Relaxed structures: AgSn4

One point defect at a time was put into AgSn4: Ag vacancy; Sn vacancy. The perfect cell has 30 atoms. Its lattice was held, and the atoms relaxed.

AgSn4 (C2/m), relaxed in r2SCAN (our DFT code):
{"group": "C2/m", "cell": {"a": 9.144, "b": 9.144, "c": 6.186, "beta": 90.0}, "sites": [["Ag", "4g", 0, 0.2497, 0], ["Sn", "4i", 0.0694, 0.5, 0.7226], ["Sn", "4i", 0.0702, 0, 0.2775], ["Sn", "8j", 0.2497, 0.1803, 0.7223]]}

AgSn4 (C2/m), relaxed in PBEsol (our DFT code):
{"group": "C2/m", "cell": {"a": 9.119, "b": 9.119, "c": 6.022, "beta": 90.0}, "sites": [["Ag", "4g", 0, 0.2501, 0], ["Sn", "4i", 0.0751, 0.5, 0.7261], ["Sn", "4i", 0.0763, 0, 0.2735], ["Sn", "8j", 0.2497, 0.1748, 0.7269]]}

AgSn4 (C2/m), relaxed in LDA (CP2K):
{"group": "C2/m", "cell": {"a": 9.044, "b": 9.044, "c": 5.982, "beta": 90.0}, "sites": [["Ag", "4g", 0, 0.2499, 0], ["Sn", "4i", 0.0735, 0.5, 0.7254], ["Sn", "4i", 0.0749, 0, 0.2747], ["Sn", "8j", 0.2496, 0.1763, 0.726]]}

A neutral Ag vacancy in AgSn4 (C2/m), 30-atom cell, relaxed in r2SCAN (our DFT code):
{"group": "C2", "cell": {"a": 15.385, "b": 9.144, "c": 11.04, "beta": 92.39}, "sites": [["Ag", "2a", 0, 0.4875, 0], ["Ag", "4c", 0.1642, 0.9888, 0.6637], ["Ag", "4c", 0.1675, 0.5146, 0.6682], ["Sn", "4c", 0.0085, 0.5497, 0.2592], ["Sn", "4c", 0.0093, 0.9269, 0.2623], ["Sn", "4c", 0.0592, 0.2529, 0.6122], ["Sn", "4c", 0.0597, 0.2293, 0.1349], ["Sn", "4c", 0.0971, 0.7655, 0.055], ["Sn", "4c", 0.0978, 0.7509, 0.5078], ["Sn", "4c", 0.1528, 0.0542, 0.9281], ["Sn", "4c", 0.1584, 0.068, 0.4055], ["Sn", "4c", 0.1604, 0.4324, 0.408], ["Sn", "4c", 0.1786, 0.4668, 0.9354], ["Sn", "4c", 0.2374, 0.7488, 0.2553], ["Sn", "4c", 0.2451, 0.7575, 0.8145]]}

A neutral Ag vacancy in AgSn4 (C2/m), 30-atom cell, relaxed in PBEsol (our DFT code):
{"group": "C2", "cell": {"a": 15.106, "b": 9.119, "c": 10.928, "beta": 93.69}, "sites": [["Ag", "2a", 0, 0.5015, 0], ["Ag", "4c", 0.1658, 0.9984, 0.6656], ["Ag", "4c", 0.1696, 0.5007, 0.6701], ["Sn", "4c", 0.0055, 0.9212, 0.2448], ["Sn", "4c", 0.0075, 0.5665, 0.2572], ["Sn", "4c", 0.0519, 0.2508, 0.6252], ["Sn", "4c", 0.0587, 0.2352, 0.1336], ["Sn", "4c", 0.0999, 0.7488, 0.5238], ["Sn", "4c", 0.1099, 0.7668, 0.0339], ["Sn", "4c", 0.1551, 0.0683, 0.4054], ["Sn", "4c", 0.1591, 0.4229, 0.4107], ["Sn", "4c", 0.1614, 0.0798, 0.9252], ["Sn", "4c", 0.1768, 0.4407, 0.9316], ["Sn", "4c", 0.2174, 0.7456, 0.2821], ["Sn", "4c", 0.2385, 0.7535, 0.8082]]}

A neutral Ag vacancy in AgSn4 (C2/m), 30-atom cell, relaxed in LDA (CP2K):
{"group": "C2", "cell": {"a": 14.998, "b": 9.044, "c": 10.844, "beta": 93.61}, "sites": [["Ag", "2a", 0, 0.5022, 0], ["Ag", "4c", 0.1645, 0.9976, 0.6667], ["Ag", "4c", 0.1692, 0.5011, 0.6689], ["Sn", "4c", 0.0078, 0.9242, 0.2464], ["Sn", "4c", 0.008, 0.5642, 0.2581], ["Sn", "4c", 0.0519, 0.251, 0.6232], ["Sn", "4c", 0.0606, 0.2352, 0.1318], ["Sn", "4c", 0.0988, 0.7491, 0.524], ["Sn", "4c", 0.1089, 0.7679, 0.0383], ["Sn", "4c", 0.1554, 0.0666, 0.4065], ["Sn", "4c", 0.1594, 0.4252, 0.4096], ["Sn", "4c", 0.1605, 0.0738, 0.927], ["Sn", "4c", 0.1768, 0.445, 0.9315], ["Sn", "4c", 0.2205, 0.7453, 0.2786], ["Sn", "4c", 0.2393, 0.7528, 0.8071]]}

A neutral Sn vacancy in AgSn4 (C2/m), 30-atom cell, relaxed in r2SCAN (our DFT code):
29
Lattice="6.4658 0 6.1862 0 6.4658 6.1862 -6.4658 -6.4658 6.1862" pbc="T T T"
Sn -1.614 -1.658 1.847
Sn 2.232 1.123 4.502
Sn -1.009 2.159 4.514
Sn -2.054 -1.124 4.762
Ag -3.318 -3.269 6.093
Ag 0.105 0.077 6.153
Sn -1.822 -4.947 7.811
Sn -5.106 -4.624 7.918
Sn 1.788 -1.459 7.856
Sn -4.479 -1.33 7.867
Sn 4.574 1.491 7.937
Sn 1.656 5.043 7.94
Sn -1.958 0.959 7.957
Sn 1.364 1.898 7.975
Sn -2.034 -1.143 10.395
Sn -1.151 -4.268 10.622
Sn -5.371 -2.06 10.642
Sn 1.049 -2.132 10.646
Sn -1.107 2.182 10.63
Sn -4.334 1.021 10.694
Sn 2.249 1.037 10.686
Sn 4.314 5.264 10.694
Sn 1.159 4.281 10.831
Ag 0.038 0.033 12.235
Ag -0.111 -6.425 12.288
Ag -3.243 -3.128 12.294
Ag 3.365 3.092 12.422
Sn -1.569 -1.539 13.989
Sn 1.354 1.85 14.121

A neutral Sn vacancy in AgSn4 (C2/m), 30-atom cell, relaxed in PBEsol (our DFT code):
29
Lattice="6.448 0 6.0218 0 6.448 6.0218 -6.448 -6.448 6.0218" pbc="T T T"
Sn 2.141 1.174 4.345
Sn -1.16 2.113 4.329
Sn -2.088 -1.147 4.525
Ag -3.311 -3.239 6.003
Ag 6.381 0.007 6.044
Ag 0.033 0.087 5.974
Sn 2.006 -1.161 7.61
Sn -5.387 -4.321 7.664
Sn -4.259 -1.146 7.688
Sn -2.028 1.041 7.694
Sn 4.251 1.106 7.66
Sn 1.123 2.153 7.673
Sn 2.097 5.376 7.69
Sn -1.222 4.391 7.759
Sn -1.988 -1.18 10.231
Sn 1.084 -2.111 10.315
Sn -1.123 -4.334 10.357
Sn -5.33 -2.075 10.406
Sn 2.118 1.117 10.372
Sn 4.353 5.267 10.391
Sn -4.302 1.006 10.461
Sn -1.15 2.123 10.452
Sn 1.115 4.35 10.467
Ag -3.209 -3.163 12.033
Ag 0.049 -0.003 12.03
Ag 3.242 3.168 12.09
Sn -1.136 -2.022 13.642
Sn -2.062 1.203 13.647
Sn 1.221 1.986 13.765

A neutral Sn vacancy in AgSn4 (C2/m), 30-atom cell, relaxed in LDA (CP2K):
29
Lattice="6.3953 0 5.9818 0 6.3953 5.9818 -6.3953 -6.3953 5.9818" pbc="T T T"
Sn 2.121 1.178 4.287
Sn -1.15 2.096 4.299
Sn -2.052 -1.149 4.528
Ag -3.309 -3.231 5.938
Ag 0.056 0.109 5.927
Ag 6.312 0.018 5.991
Sn -5.358 -4.282 7.614
Sn -4.201 -1.168 7.64
Sn 1.956 -1.18 7.569
Sn 4.22 1.122 7.623
Sn 2.038 5.315 7.646
Sn -1.974 1.025 7.662
Sn 1.143 2.125 7.65
Sn -1.268 4.408 7.725
Sn 1.054 -2.093 10.232
Sn -1.97 -1.163 10.164
Sn -1.13 -4.289 10.267
Sn -5.283 -2.049 10.326
Sn 2.124 1.088 10.307
Sn 4.323 5.205 10.309
Sn -4.28 0.991 10.388
Sn -1.126 2.108 10.381
Sn 1.116 4.308 10.404
Ag -3.188 -3.133 11.947
Ag 0.065 0 11.951
Ag 3.219 3.13 12.018
Sn -1.156 -1.966 13.543
Sn -2.023 1.224 13.552
Sn 1.251 1.924 13.683
